Relaxed structures: SrRu2SiP

In SrRu2SiP, one Ru atom in 10 was replaced by Mn, Co or Cu. All runs used one cell of 25 atoms, in which the atoms and the lattice relaxed.

SrRu2SiP (I4mm), relaxed in HSE06:
{"group": "I4mm", "cell": {"a": 4.14, "c": 10.357}, "sites": [["P", "2a", 0, 0, 0.3539], ["Ru", "4b", 0, 0.5, 0.2562], ["Si", "2a", 0, 0, 0.6509], ["Sr", "2a", 0, 0, 0.002]]}

SrRu2SiP (I4mm), relaxed in HSEsol:
{"group": "I4mm", "cell": {"a": 4.113, "c": 10.169}, "sites": [["P", "2a", 0, 0, 0.3562], ["Ru", "4b", 0, 0.5, 0.2564], ["Si", "2a", 0, 0, 0.6483], ["Sr", "2a", 0, 0, 0.002]]}

Mn substituting for Ru in SrRu2SiP (I4mm), 1 in 10, spin-polarized, relaxed in PBEsol:
25
Lattice="-2.0514 6.1701 5.0997 -6.1529 -2.0563 -5.0997 2.0514 -6.1701 5.0997" pbc="T T T"
Ru -4.088 -2.067 -2.61
Ru -6.163 -0.001 -2.62
Sr -4.098 -4.116 -0.018
Sr -4.101 0.004 -0.024
P -2.052 -6.176 1.422
P -2.049 -2.051 1.422
P -6.111 2.058 1.419
P -2.093 2.056 1.419
Ru -2.051 -4.113 2.48
Ru -4.105 -2.052 2.492
Ru 0.01 -2.055 2.48
Ru -6.137 0.01 2.483
Ru -2.065 0.01 2.49
Mn -4.102 2.057 2.476
Si -4.106 -4.114 3.631
Si 0.005 -4.112 3.631
Si -4.103 0.022 3.643
Si 0 0 3.633
Si -4.101 4.092 3.643
Sr -2.052 -2.061 5.075
Sr -2.054 2.06 5.081
P 0 0 6.514
Ru -0.016 -2.066 7.582
Ru -2.048 -0.005 7.591
Sr 0 0 10.184

Mn substituting for Ru in SrRu2SiP (I4mm), 1 in 10, spin-polarized, relaxed in HSE06 (doubtful):
25
Lattice="-2.0527 6.1789 5.2862 -6.1587 -2.0598 -5.2862 2.0527 -6.1789 5.2862" pbc="T T T"
Ru -4.063 -2.095 -2.721
Ru -6.147 -0.011 -2.723
Sr -4.106 -4.103 0.005
Sr -4.123 -0.028 -0.033
P -6.261 2.061 1.411
P -1.95 2.058 1.411
P -2.031 -6.18 1.555
P -2.075 -2.058 1.555
Ru -2.053 -4.119 2.593
Ru -4.123 -2.077 2.606
Ru -0.012 -2.049 2.563
Ru -6.13 0.04 2.574
Ru -2.095 0.035 2.565
Mn -4.106 2.06 2.579
Si -4.116 -4.142 3.704
Si 0.01 -4.097 3.704
Si 0 0 3.667
Si -4.113 -0.097 3.78
Si -4.098 4.217 3.78
Sr -2.035 -2.032 5.254
Sr -2.053 2.043 5.291
P 0 0 6.84
Ru -0.029 -2.1 7.861
Ru -2.036 0.017 7.892
Sr 0 0 10.566

Mn substituting for Ru in SrRu2SiP (I4mm), 1 in 10, spin-polarized, relaxed in HSEsol (doubtful):
25
Lattice="-2.0401 6.1393 5.1842 -6.121 -2.0466 -5.1842 2.0401 -6.1393 5.1842" pbc="T T T"
Ru -4.038 -2.082 -2.669
Ru -6.111 -0.01 -2.674
Sr -4.081 -4.075 0.003
Sr -4.099 -0.026 -0.031
P -6.215 2.047 1.364
P -1.946 2.046 1.364
P -2.019 -6.143 1.5
P -2.062 -2.043 1.5
Ru -2.04 -4.093 2.539
Ru -0.01 -2.036 2.51
Ru -6.092 0.04 2.525
Ru -2.083 0.036 2.515
Mn -4.081 2.046 2.527
Ru -4.097 -2.062 2.554
Si 0 0 3.62
Si -4.09 -4.115 3.659
Si 0.009 -4.071 3.659
Si -4.088 -0.09 3.733
Si -4.074 4.183 3.733
Sr -2.022 -2.021 5.153
Sr -2.04 2.029 5.187
P 0 0 6.688
Ru -0.029 -2.087 7.709
Ru -2.024 0.015 7.739
Sr 0 0 10.361

Co substituting for Ru in SrRu2SiP (I4mm), 1 in 10, relaxed in PBEsol:
25
Lattice="-2.0447 6.1411 5.116 -6.134 -2.047 -5.116 2.0447 -6.1411 5.116" pbc="T T T"
Ru -4.069 -2.063 -2.626
Ru -6.145 -0.006 -2.635
Sr -4.085 -4.091 -0.018
Sr -4.089 0.008 -0.013
P -2.042 -6.141 1.418
P -2.047 -2.047 1.418
P -6.086 2.047 1.422
P -2.093 2.047 1.422
Ru -2.045 -4.094 2.492
Ru -4.095 -2.043 2.503
Ru 0.011 -2.041 2.481
Ru -6.117 0.02 2.495
Ru -2.065 0.016 2.49
Co -4.089 2.047 2.489
Si -4.089 0.04 3.643
Si 0 0 3.646
Si -4.089 4.054 3.643
Si -4.091 -4.101 3.652
Si 0.002 -4.088 3.652
Sr -2.045 -2.055 5.103
Sr -2.049 2.044 5.098
P 0 0 6.537
Ru -0.017 -2.067 7.611
Ru -2.039 -0.004 7.619
Sr 0 0 10.215

Co substituting for Ru in SrRu2SiP (I4mm), 1 in 10, relaxed in HSE06:
25
Lattice="-2.0523 6.1639 5.2238 -6.1567 -2.0546 -5.2238 2.0523 -6.1639 5.2238" pbc="T T T"
Ru -4.082 -2.074 -2.679
Ru -6.166 -0.007 -2.684
Sr -4.093 -4.106 -0.018
Sr -4.103 0.013 -0.011
P -2.05 -6.165 1.529
P -2.054 -2.053 1.529
P -6.12 2.056 1.521
P -2.089 2.053 1.521
Ru 0.009 -2.048 2.54
Ru -6.138 0.023 2.543
Ru -2.074 0.02 2.545
Co -4.105 2.055 2.54
Ru -2.052 -4.109 2.552
Ru -4.112 -2.052 2.555
Si -4.106 0.035 3.637
Si -4.103 4.074 3.637
Si -4.111 -4.115 3.653
Si 0.006 -4.103 3.653
Si 0 0 3.652
Sr -2.053 -2.067 5.213
Sr -2.063 2.052 5.206
P 0 0 6.741
Ru -0.019 -2.077 7.767
Ru -2.045 -0.002 7.778
Sr 0 0 10.43

Co substituting for Ru in SrRu2SiP (I4mm), 1 in 10, relaxed in HSEsol:
25
Lattice="-2.0389 6.125 5.1235 -6.1167 -2.0416 -5.1235 2.0389 -6.125 5.1235" pbc="T T T"
Ru -4.056 -2.06 -2.629
Ru -6.126 -0.007 -2.635
Sr -4.067 -4.08 -0.018
Sr -4.077 0.013 -0.011
P -2.037 -6.126 1.474
P -2.041 -2.04 1.474
P -6.075 2.043 1.47
P -2.08 2.04 1.47
Ru -2.039 -4.083 2.5
Ru -4.085 -2.039 2.505
Ru 0.009 -2.035 2.488
Ru -6.098 0.022 2.494
Ru -2.061 0.019 2.495
Co -4.078 2.042 2.491
Si -4.084 -4.09 3.61
Si 0.006 -4.077 3.61
Si -4.079 0.038 3.594
Si 0 0 3.608
Si -4.076 4.045 3.594
Sr -2.04 -2.054 5.113
Sr -2.049 2.038 5.106
P 0 0 6.589
Ru -0.018 -2.064 7.617
Ru -2.032 -0.003 7.629
Sr 0 0 10.23

Cu substituting for Ru in SrRu2SiP (I4mm), 1 in 10, relaxed in PBEsol:
25
Lattice="-2.0408 6.1244 5.1645 -6.1236 -2.0418 -5.1645 2.0408 -6.1244 5.1645" pbc="T T T"
Ru -4.039 -2.079 -2.654
Ru -6.116 -0.016 -2.664
Sr -4.074 -4.071 -0.009
Sr -4.089 0.002 -0.012
P -6.183 2.046 1.342
P -1.981 2.037 1.342
P -2.022 -6.128 1.433
P -2.061 -2.038 1.433
Ru -2.041 -4.083 2.523
Ru -4.1 -2.053 2.531
Ru -0.008 -2.026 2.5
Ru -6.094 0.047 2.514
Ru -2.085 0.037 2.51
Cu -4.082 2.041 2.551
Si -4.092 -4.104 3.69
Si 0.009 -4.062 3.69
Si -4.089 -0.051 3.741
Si 0 0 3.677
Si -4.075 4.134 3.741
Sr -2.035 -2.044 5.153
Sr -2.05 2.029 5.155
P 0 0 6.597
Ru -0.03 -2.089 7.678
Ru -2.023 0.011 7.696
Sr 0 0 10.317

Cu substituting for Ru in SrRu2SiP (I4mm), 1 in 10, relaxed in HSE06:
25
Lattice="-2.0441 6.14 5.2902 -6.1338 -2.0471 -5.2902 2.0441 -6.14 5.2902" pbc="T T T"
Ru -4.041 -2.089 -2.72
Ru -6.121 -0.02 -2.72
Sr -4.075 -4.08 -0.003
Sr -4.095 -0.004 -0.012
P -1.954 2.041 1.415
P -6.224 2.052 1.415
P -2.02 -6.141 1.546
P -2.069 -2.046 1.546
Ru -2.045 -4.094 2.598
Ru -4.113 -2.066 2.596
Ru -0.013 -2.027 2.57
Ru -2.093 0.042 2.57
Ru -6.103 0.052 2.572
Cu -4.089 2.046 2.604
Si -4.101 -4.12 3.714
Si 0.011 -4.067 3.714
Si 0 0 3.699
Si -4.099 -0.072 3.762
Si -4.078 4.165 3.762
Sr -2.039 -2.043 5.278
Sr -2.059 2.033 5.288
P 0 0 6.819
Ru -0.031 -2.099 7.862
Ru -2.021 0.019 7.886
Sr 0 0 10.573

Cu substituting for Ru in SrRu2SiP (I4mm), 1 in 10, relaxed in HSEsol:
25
Lattice="-2.0314 6.1018 5.1889 -6.0957 -2.0344 -5.1889 2.0314 -6.1018 5.1889" pbc="T T T"
Ru -4.015 -2.076 -2.669
Ru -6.084 -0.02 -2.672
Sr -4.05 -4.055 -0.004
Sr -4.07 -0.001 -0.012
P -6.179 2.038 1.369
P -1.949 2.029 1.369
P -2.009 -6.104 1.491
P -2.056 -2.032 1.491
Ru -2.032 -4.068 2.543
Ru -4.086 -2.052 2.545
Ru -0.012 -2.015 2.517
Ru -2.08 0.042 2.52
Ru -6.064 0.051 2.523
Cu -4.064 2.034 2.554
Si -4.075 -4.094 3.669
Si 0.011 -4.042 3.669
Si -4.073 -0.069 3.718
Si 0 0 3.652
Si -4.054 4.137 3.718
Sr -2.026 -2.033 5.177
Sr -2.045 2.02 5.185
P 0 0 6.668
Ru -0.032 -2.085 7.712
Ru -2.009 0.018 7.734
Sr 0 0 10.37
